Relaxed structures from a DFT study of Mo(C6H6)2 adsorbed on amorphous Al2O3 with 7.2 OH per nm²

They can include metastable forms and reference structures, such as a clean host or a free molecule. Learned potentials proposed many of the starting structures, and made any amorphous part.

A slab (Al36C12H26MoO61), relaxed in r2SCAN+rVV10 with the first 52 atoms held:
136
Lattice="10.3634 0 0 -0.0736 10.699 0 0 0 33" pbc="T T F"
H 0.559 4.656 5
H 9.607 0.713 5.199
H 5.632 10.403 5.731
O 0.467 5.129 5.829
O 9.748 10.666 5.761
H 9.216 6.821 6.071
O 5.081 10.394 6.52
H 5.85 3.325 6.611
H 1.074 0.032 6.696
O 8.667 6.339 6.703
O 9.895 2.857 6.856
O 7.309 9.059 6.923
O 7.394 1.112 7.008
O 5.21 2.731 7.013
O 2.407 3.369 7.13
Al 9.449 4.684 7.081
Al 1.776 5.05 7.104
O 2.843 6.349 7.106
Al 8.641 10.293 7.097
O 1.708 0.529 7.281
Al 1.059 2.227 7.485
Al 5.694 1.061 7.626
O 7.882 4.029 7.639
O 9.609 8.793 7.656
Al 5.698 9.097 7.78
Al 8.473 2.212 7.85
Al 8.071 7.673 7.858
O 3.776 9.044 8.201
Al 3.864 3.176 8.336
O 0.419 4.942 8.326
O 9.387 0.712 8.424
Al 3.141 7.388 8.432
O 4.031 1.361 8.509
O 6.329 7.542 8.528
Al 2.936 10.63 8.5
O 5.972 10.427 8.972
Al 6.879 4.149 9.114
O 0.801 2.328 9.245
O 5.134 4.168 9.174
Al 10.305 8.272 9.16
O 1.593 7.613 9.329
O 9.011 7.104 9.36
O 7.605 2.534 9.503
O 2.728 4.054 9.619
Al 0.226 0.58 9.739
O 4.096 6.629 9.674
Al 0.954 4.024 9.782
O 1.936 10.629 9.955
O 7.274 5.504 10.122
Al 5.875 6.843 10.183
O 9.971 9.604 10.252
Al 4.009 4.947 10.604
Al 5.888 10.121 10.642
Al 8.895 5.933 10.704
O 10.054 4.54 10.957
Al 8.017 1.817 11.087
Al 1.981 7.267 11.082
O 9.745 1.333 11.207
O 6.369 8.446 11.193
O 4.385 10.527 11.495
O 6.889 0.555 11.573
O 2.475 5.651 11.567
O 5.232 5.972 11.624
O 4.521 3.565 11.747
O 0.253 7.407 11.654
Al 2.548 10.393 11.692
Al 10.089 9.113 11.899
O 2.717 8.534 12.069
O 7.645 3.133 12.175
O 2.3 1.425 12.318
O 8.603 5.909 12.518
O 0.866 10.223 12.541
Al 0.381 1.201 12.714
Al 3.494 2.586 12.8
Al 6.016 3.335 12.762
Al 9.655 4.338 12.813
Al 7.054 8.498 12.876
Al 5.335 0.228 13.042
O 8.806 8.602 12.959
Al 2.26 5.356 13.307
Al 5.117 6.143 13.328
O 0.304 2.904 13.362
O 5.073 1.913 13.469
O 0.539 5.498 13.534
Al 9.941 7.021 13.459
H 1.248 3.247 13.651
O 2.637 3.74 13.775
O 6.482 7.137 13.813
O 6.608 9.984 13.783
O 9.364 0.925 13.907
O 6.032 4.706 13.915
O 3.478 6.58 13.88
Al 2.82 8.35 13.946
O 3.864 10.007 13.898
Al 7.632 5.613 14.103
O 0.953 8.032 14.172
O 8.645 4.117 14.36
Al 8.026 10.65 14.658
Al 9.155 2.492 14.895
O 8.845 6.721 14.947
H 3.831 10.127 14.865
H 0.746 8.464 15.01
O 7.592 1.542 15.391
H 8.568 7.568 15.355
H 2.69 1.862 15.61
H 4.857 3.116 15.659
O 2.964 8.694 15.684
O 8.515 9.402 15.766
H 6.929 1.747 16.055
H 1.018 5.031 16.227
H 3.315 6.046 16.231
O 10.08 2.381 16.33
H 2.755 8.047 16.358
C 3.243 1.955 16.539
H 0.557 2.804 16.521
C 4.474 2.661 16.564
H 8.893 9.661 16.608
C 1.582 5.109 17.152
C 2.868 5.707 17.158
H 1.756 0.891 17.702
C 2.708 1.408 17.732
C 5.175 2.808 17.791
H 6.102 3.373 17.824
Mo 3.092 3.644 18.063
H 0.058 4.132 18.344
C 1.029 4.613 18.36
C 3.587 5.833 18.375
H 4.57 6.289 18.377
C 3.406 1.559 18.953
C 4.639 2.257 18.985
C 1.754 4.723 19.571
C 3.029 5.34 19.581
H 2.992 1.153 19.868
H 5.165 2.388 19.923
H 1.334 4.332 20.49
H 3.587 5.42 20.506

A slab (Al36C12H26MoO61), relaxed in r2SCAN+rVV10 with the first 52 atoms held:
136
Lattice="10.3634 0 0 -0.0736 10.699 0 0 0 33" pbc="T T F"
H 0.559 4.656 5
H 9.607 0.713 5.199
H 5.632 10.403 5.731
O 0.467 5.129 5.829
O 9.748 10.666 5.761
H 9.216 6.821 6.071
O 5.081 10.394 6.52
H 5.85 3.325 6.611
H 1.074 0.032 6.696
O 8.667 6.339 6.703
O 9.895 2.857 6.856
O 7.309 9.059 6.923
O 7.394 1.112 7.008
O 5.21 2.731 7.013
O 2.407 3.369 7.13
Al 9.449 4.684 7.081
Al 1.776 5.05 7.104
O 2.843 6.349 7.106
Al 8.641 10.293 7.097
O 1.708 0.529 7.281
Al 1.059 2.227 7.485
Al 5.694 1.061 7.626
O 7.882 4.029 7.639
O 9.609 8.793 7.656
Al 5.698 9.097 7.78
Al 8.473 2.212 7.85
Al 8.071 7.673 7.858
O 3.776 9.044 8.201
Al 3.864 3.176 8.336
O 0.419 4.942 8.326
O 9.387 0.712 8.424
Al 3.141 7.388 8.432
O 4.031 1.361 8.509
O 6.329 7.542 8.528
Al 2.936 10.63 8.5
O 5.972 10.427 8.972
Al 6.879 4.149 9.114
O 0.801 2.328 9.245
O 5.134 4.168 9.174
Al 10.305 8.272 9.16
O 1.593 7.613 9.329
O 9.011 7.104 9.36
O 7.605 2.534 9.503
O 2.728 4.054 9.619
Al 0.226 0.58 9.739
O 4.096 6.629 9.674
Al 0.954 4.024 9.782
O 1.936 10.629 9.955
O 7.274 5.504 10.122
Al 5.875 6.843 10.183
O 9.971 9.604 10.252
Al 4.009 4.947 10.604
Al 5.889 10.121 10.643
Al 8.893 5.932 10.701
O 10.054 4.547 10.951
Al 8.02 1.815 11.085
Al 1.987 7.267 11.086
O 9.744 1.325 11.209
O 6.374 8.447 11.193
O 4.389 10.523 11.507
O 6.894 0.553 11.574
O 2.476 5.649 11.569
O 5.233 5.972 11.622
O 4.521 3.563 11.747
O 0.264 7.419 11.665
Al 2.549 10.394 11.69
Al 10.091 9.121 11.899
O 2.729 8.534 12.072
O 7.647 3.129 12.172
O 2.311 1.422 12.318
O 8.611 5.92 12.514
O 0.871 10.227 12.538
Al 0.392 1.208 12.713
Al 3.497 2.587 12.808
Al 6.019 3.337 12.754
Al 9.666 4.348 12.809
Al 7.061 8.502 12.875
Al 5.339 0.228 13.05
O 8.811 8.617 12.965
O 0.314 2.917 13.316
Al 2.267 5.349 13.313
Al 5.125 6.139 13.327
O 5.078 1.914 13.47
O 0.546 5.504 13.536
Al 9.958 7.03 13.462
H 1.245 3.246 13.64
O 2.647 3.737 13.789
O 6.486 7.142 13.811
O 6.615 9.989 13.788
O 9.39 0.938 13.928
O 6.048 4.709 13.9
O 3.488 6.566 13.878
Al 2.842 8.333 13.944
O 3.872 9.996 13.925
Al 7.639 5.622 14.094
O 0.975 8.045 14.18
O 8.648 4.123 14.351
Al 8.047 10.649 14.656
Al 9.13 2.5 14.903
O 8.853 6.728 14.943
H 3.882 10.101 14.892
H 0.792 8.406 15.057
H 8.575 7.58 15.341
O 7.608 1.526 15.418
H 5.011 2.933 15.491
O 3.022 8.575 15.707
O 8.538 9.38 15.743
H 6.98 1.681 16.147
O 10.154 2.499 16.286
H 3.012 7.792 16.259
H 2.781 2.235 16.37
C 4.766 3.109 16.527
H 0.276 3.292 16.511
H 8.767 9.59 16.65
H 6.072 10.047 16.633
C 3.503 2.711 17.024
H 6.678 4.036 16.995
C 5.708 3.735 17.381
H 3.822 9.71 17.61
C 5.866 10.418 17.632
H 7.928 0.572 17.947
C 4.589 10.197 18.2
Mo 5.106 1.741 18.349
C 6.95 0.382 18.379
C 3.178 2.947 18.382
C 5.386 3.968 18.739
H 2.216 2.63 18.768
C 4.117 3.578 19.236
H 6.106 4.44 19.398
C 4.326 10.631 19.521
C 6.684 0.814 19.701
H 3.342 10.482 19.952
C 5.408 0.586 20.272
H 7.452 1.325 20.268
H 3.873 3.742 20.279
H 5.197 0.93 21.278

A slab (Al36C12H26MoO61), relaxed in r2SCAN+rVV10 with the first 52 atoms held:
136
Lattice="10.3634 0 0 -0.0736 10.699 0 0 0 33" pbc="T T F"
H 0.559 4.656 5
H 9.607 0.713 5.199
H 5.632 10.403 5.731
O 0.467 5.129 5.829
O 9.748 10.666 5.761
H 9.216 6.821 6.071
O 5.081 10.394 6.52
H 5.85 3.325 6.611
H 1.074 0.032 6.696
O 8.667 6.339 6.703
O 9.895 2.857 6.856
O 7.309 9.059 6.923
O 7.394 1.112 7.008
O 5.21 2.731 7.013
O 2.407 3.369 7.13
Al 9.449 4.684 7.081
Al 1.776 5.05 7.104
O 2.843 6.349 7.106
Al 8.641 10.293 7.097
O 1.708 0.529 7.281
Al 1.059 2.227 7.485
Al 5.694 1.061 7.626
O 7.882 4.029 7.639
O 9.609 8.793 7.656
Al 5.698 9.097 7.78
Al 8.473 2.212 7.85
Al 8.071 7.673 7.858
O 3.776 9.044 8.201
Al 3.864 3.176 8.336
O 0.419 4.942 8.326
O 9.387 0.712 8.424
Al 3.141 7.388 8.432
O 4.031 1.361 8.509
O 6.329 7.542 8.528
Al 2.936 10.63 8.5
O 5.972 10.427 8.972
Al 6.879 4.149 9.114
O 0.801 2.328 9.245
O 5.134 4.168 9.174
Al 10.305 8.272 9.16
O 1.593 7.613 9.329
O 9.011 7.104 9.36
O 7.605 2.534 9.503
O 2.728 4.054 9.619
Al 0.226 0.58 9.739
O 4.096 6.629 9.674
Al 0.954 4.024 9.782
O 1.936 10.629 9.955
O 7.274 5.504 10.122
Al 5.875 6.843 10.183
O 9.971 9.604 10.252
Al 4.009 4.947 10.604
Al 5.887 10.12 10.641
Al 8.891 5.934 10.701
O 10.052 4.546 10.95
Al 8.017 1.814 11.087
Al 1.986 7.263 11.081
O 9.743 1.321 11.22
O 6.372 8.451 11.198
O 4.388 10.532 11.498
O 6.889 0.551 11.576
O 2.476 5.647 11.572
O 5.235 5.971 11.614
O 0.265 7.42 11.664
Al 2.552 10.392 11.694
O 4.514 3.565 11.764
Al 10.091 9.122 11.896
O 2.73 8.528 12.057
O 7.64 3.121 12.179
O 2.311 1.421 12.339
O 8.609 5.924 12.511
O 0.876 10.219 12.537
Al 0.395 1.198 12.725
Al 3.494 2.591 12.832
Al 6.015 3.332 12.772
Al 9.663 4.352 12.806
Al 7.065 8.518 12.881
Al 5.342 0.233 13.04
O 8.814 8.613 12.958
O 0.303 2.914 13.33
Al 2.265 5.355 13.316
Al 5.133 6.147 13.315
O 5.074 1.911 13.492
O 0.542 5.5 13.534
Al 9.959 7.035 13.457
H 1.236 3.248 13.653
O 2.635 3.742 13.808
O 6.487 7.154 13.81
O 6.622 10.007 13.799
O 6.051 4.72 13.894
O 3.501 6.566 13.876
Al 2.835 8.324 13.928
O 3.872 9.973 13.893
O 9.414 0.924 13.967
Al 7.642 5.635 14.095
O 0.984 8.028 14.176
O 8.648 4.134 14.346
Al 8.036 10.672 14.693
Al 9.168 2.519 14.896
O 8.856 6.742 14.942
H 3.801 10.091 14.859
H 0.948 8.142 15.137
H 8.565 7.588 15.343
O 7.64 1.569 15.435
H 3.144 1.484 15.72
O 2.885 8.564 15.702
O 8.434 9.409 15.817
H 5.409 0.394 15.867
H 4.397 4.749 16.041
H 6.97 1.802 16.099
H 6.75 3.941 16.098
O 10.187 2.584 16.287
H 3.503 8.094 16.26
H 0.294 3.404 16.439
H 9.05 9.61 16.524
C 3.564 1.206 16.68
C 4.846 0.609 16.767
C 6.199 4.04 17.025
C 4.867 4.517 16.99
H 1.84 1.898 17.788
C 2.826 1.454 17.861
C 5.402 0.27 18.026
Mo 4.848 2.498 18.048
H 6.309 10.511 18.077
C 4.137 4.646 18.198
H 3.113 4.998 18.178
H 7.825 3.305 18.263
C 6.806 3.677 18.254
C 3.384 1.125 19.12
C 4.672 0.54 19.207
C 4.745 4.296 19.43
C 6.074 3.806 19.459
H 2.829 1.341 20.026
H 5.094 0.299 20.175
H 6.526 3.524 20.402
H 4.18 4.378 20.352

A slab (Al36C12H26MoO61), relaxed in r2SCAN+rVV10 with the first 52 atoms held:
136
Lattice="10.3634 0 0 -0.0736 10.699 0 0 0 33" pbc="T T F"
H 0.559 4.656 5
H 9.607 0.713 5.199
H 5.632 10.403 5.731
O 0.467 5.129 5.829
O 9.748 10.666 5.761
H 9.216 6.821 6.071
O 5.081 10.394 6.52
H 5.85 3.325 6.611
H 1.074 0.032 6.696
O 8.667 6.339 6.703
O 9.895 2.857 6.856
O 7.309 9.059 6.923
O 7.394 1.112 7.008
O 5.21 2.731 7.013
O 2.407 3.369 7.13
Al 9.449 4.684 7.081
Al 1.776 5.05 7.104
O 2.843 6.349 7.106
Al 8.641 10.293 7.097
O 1.708 0.529 7.281
Al 1.059 2.227 7.485
Al 5.694 1.061 7.626
O 7.882 4.029 7.639
O 9.609 8.793 7.656
Al 5.698 9.097 7.78
Al 8.473 2.212 7.85
Al 8.071 7.673 7.858
O 3.776 9.044 8.201
Al 3.864 3.176 8.336
O 0.419 4.942 8.326
O 9.387 0.712 8.424
Al 3.141 7.388 8.432
O 4.031 1.361 8.509
O 6.329 7.542 8.528
Al 2.936 10.63 8.5
O 5.972 10.427 8.972
Al 6.879 4.149 9.114
O 0.801 2.328 9.245
O 5.134 4.168 9.174
Al 10.305 8.272 9.16
O 1.593 7.613 9.329
O 9.011 7.104 9.36
O 7.605 2.534 9.503
O 2.728 4.054 9.619
Al 0.226 0.58 9.739
O 4.096 6.629 9.674
Al 0.954 4.024 9.782
O 1.936 10.629 9.955
O 7.274 5.504 10.122
Al 5.875 6.843 10.183
O 9.971 9.604 10.252
Al 4.009 4.947 10.604
Al 5.888 10.117 10.639
Al 8.891 5.935 10.701
O 10.053 4.546 10.951
Al 8.014 1.815 11.088
Al 1.986 7.263 11.082
O 9.741 1.321 11.218
O 6.374 8.45 11.198
O 4.388 10.53 11.49
O 6.885 0.551 11.578
O 2.477 5.647 11.574
O 5.236 5.971 11.616
O 0.266 7.42 11.664
Al 2.553 10.391 11.696
O 4.512 3.568 11.764
Al 10.091 9.123 11.896
O 2.73 8.528 12.059
O 7.634 3.122 12.178
O 2.307 1.424 12.332
O 8.61 5.925 12.511
O 0.876 10.22 12.538
Al 0.394 1.198 12.722
Al 3.491 2.592 12.828
Al 6.011 3.336 12.774
Al 9.666 4.355 12.806
Al 7.066 8.519 12.881
Al 5.345 0.236 13.028
O 8.815 8.613 12.958
O 0.302 2.913 13.333
Al 2.268 5.357 13.32
Al 5.133 6.149 13.316
O 5.071 1.912 13.487
O 0.544 5.502 13.536
Al 9.96 7.036 13.458
H 1.237 3.249 13.653
O 2.632 3.74 13.807
O 6.487 7.155 13.811
O 6.618 10.008 13.798
O 6.048 4.722 13.901
O 3.502 6.571 13.878
Al 2.832 8.329 13.932
O 3.859 9.988 13.882
O 9.409 0.923 13.958
Al 7.643 5.635 14.095
O 0.983 8.029 14.179
O 8.649 4.134 14.342
Al 8.033 10.675 14.693
H 3.759 10.153 14.837
Al 9.172 2.518 14.889
O 8.856 6.742 14.942
H 0.946 8.131 15.142
H 8.564 7.588 15.343
O 7.645 1.573 15.434
H 5.303 0.643 15.709
O 2.858 8.568 15.704
O 8.43 9.412 15.818
H 3.098 1.825 15.858
H 7.009 1.799 16.136
H 6.751 4.011 16.08
O 10.182 2.579 16.287
H 3.567 8.247 16.26
H 0.309 3.388 16.438
H 4.486 4.976 16.439
H 9.061 9.611 16.513
C 4.817 0.752 16.669
C 3.571 1.422 16.748
C 6.347 4.058 17.083
C 5.059 4.608 17.284
C 5.447 0.248 17.834
H 6.324 10.431 17.755
C 2.95 1.587 18.008
H 8.077 3.117 18
H 1.994 2.093 18.07
Mo 5.045 2.488 18.121
C 7.09 3.534 18.172
C 4.511 4.644 18.591
H 3.52 5.052 18.752
C 4.83 0.431 19.094
C 3.582 1.097 19.177
C 6.537 3.568 19.474
C 5.252 4.126 19.683
H 5.311 0.064 19.993
H 3.116 1.248 20.143
H 7.093 3.162 20.31
H 4.824 4.139 20.678

A slab (Al36C12H26MoO61), relaxed in r2SCAN+rVV10 with the first 52 atoms held:
136
Lattice="10.3634 0 0 -0.0736 10.699 0 0 0 33" pbc="T T F"
H 0.559 4.656 5
H 9.607 0.713 5.199
H 5.632 10.403 5.731
O 0.467 5.129 5.829
O 9.748 10.666 5.761
H 9.216 6.821 6.071
O 5.081 10.394 6.52
H 5.85 3.325 6.611
H 1.074 0.032 6.696
O 8.667 6.339 6.703
O 9.895 2.857 6.856
O 7.309 9.059 6.923
O 7.394 1.112 7.008
O 5.21 2.731 7.013
O 2.407 3.369 7.13
Al 9.449 4.684 7.081
Al 1.776 5.05 7.104
O 2.843 6.349 7.106
Al 8.641 10.293 7.097
O 1.708 0.529 7.281
Al 1.059 2.227 7.485
Al 5.694 1.061 7.626
O 7.882 4.029 7.639
O 9.609 8.793 7.656
Al 5.698 9.097 7.78
Al 8.473 2.212 7.85
Al 8.071 7.673 7.858
O 3.776 9.044 8.201
Al 3.864 3.176 8.336
O 0.419 4.942 8.326
O 9.387 0.712 8.424
Al 3.141 7.388 8.432
O 4.031 1.361 8.509
O 6.329 7.542 8.528
Al 2.936 10.63 8.5
O 5.972 10.427 8.972
Al 6.879 4.149 9.114
O 0.801 2.328 9.245
O 5.134 4.168 9.174
Al 10.305 8.272 9.16
O 1.593 7.613 9.329
O 9.011 7.104 9.36
O 7.605 2.534 9.503
O 2.728 4.054 9.619
Al 0.226 0.58 9.739
O 4.096 6.629 9.674
Al 0.954 4.024 9.782
O 1.936 10.629 9.955
O 7.274 5.504 10.122
Al 5.875 6.843 10.183
O 9.971 9.604 10.252
Al 4.009 4.947 10.604
Al 5.885 10.119 10.639
Al 8.889 5.926 10.705
O 10.071 4.557 10.964
Al 8.001 1.815 11.094
Al 1.992 7.279 11.077
O 9.724 1.314 11.206
O 6.369 8.449 11.192
O 4.383 10.547 11.481
O 6.881 0.542 11.588
O 2.464 5.648 11.556
O 5.24 5.968 11.611
O 0.295 7.456 11.697
Al 2.55 10.402 11.706
O 4.484 3.608 11.814
Al 10.093 9.156 11.902
O 2.755 8.528 12.057
O 7.587 3.111 12.179
O 2.281 1.456 12.288
O 8.633 5.947 12.509
O 0.885 10.243 12.543
Al 0.357 1.229 12.727
Al 3.487 2.559 12.79
Al 6.002 3.338 12.819
Al 9.709 4.362 12.841
Al 7.071 8.522 12.87
Al 5.325 0.234 13.034
O 8.819 8.633 12.962
Al 2.258 5.403 13.29
Al 5.146 6.147 13.31
O 0.211 2.892 13.385
O 5.031 1.91 13.497
Al 9.98 7.079 13.471
O 0.56 5.536 13.57
H 1.601 3.348 13.832
O 2.566 3.722 13.802
O 3.507 6.551 13.844
O 6.49 7.159 13.799
O 6.568 9.981 13.798
O 9.385 0.848 13.948
O 6.037 4.729 13.931
Al 2.853 8.344 13.92
O 3.766 10.047 13.856
Al 7.653 5.648 14.088
O 1.046 8.052 14.242
O 8.64 4.177 14.343
H 3.552 10.421 14.745
Al 7.983 10.671 14.69
Al 9.203 2.527 14.789
O 8.851 6.788 14.934
H 0.929 8.153 15.222
H 2.269 1.348 15.299
O 7.556 1.617 15.282
H 8.536 7.638 15.316
O 3.205 8.39 15.708
O 8.317 9.408 15.839
H 0.319 10.535 15.904
H 4.099 8.623 15.965
C 2.391 0.636 16.112
H 7.061 1.851 16.068
H 0.395 6.163 16.224
O 10.006 2.503 16.309
H 9.064 9.501 16.436
H 0.116 3.261 16.647
H 2.828 5.739 16.597
C 1.184 10.522 16.555
H 4.395 1.162 16.662
C 3.515 0.553 16.856
C 0.902 6.564 17.092
C 2.248 6.228 17.375
Mo 1.99 8.533 17.526
H 9.477 7.526 17.9
C 3.358 10.392 18.036
C 0.952 10.474 17.972
C 0.169 7.333 18.054
H -0.035 10.506 18.421
C 2.94 6.737 18.498
H 4.261 10.222 18.613
H 3.979 6.494 18.677
C 2.116 10.405 18.758
C 0.792 7.659 19.283
C 2.184 7.48 19.462
H 2.064 10.343 19.838
H 0.254 8.28 19.994
H 2.666 7.839 20.363
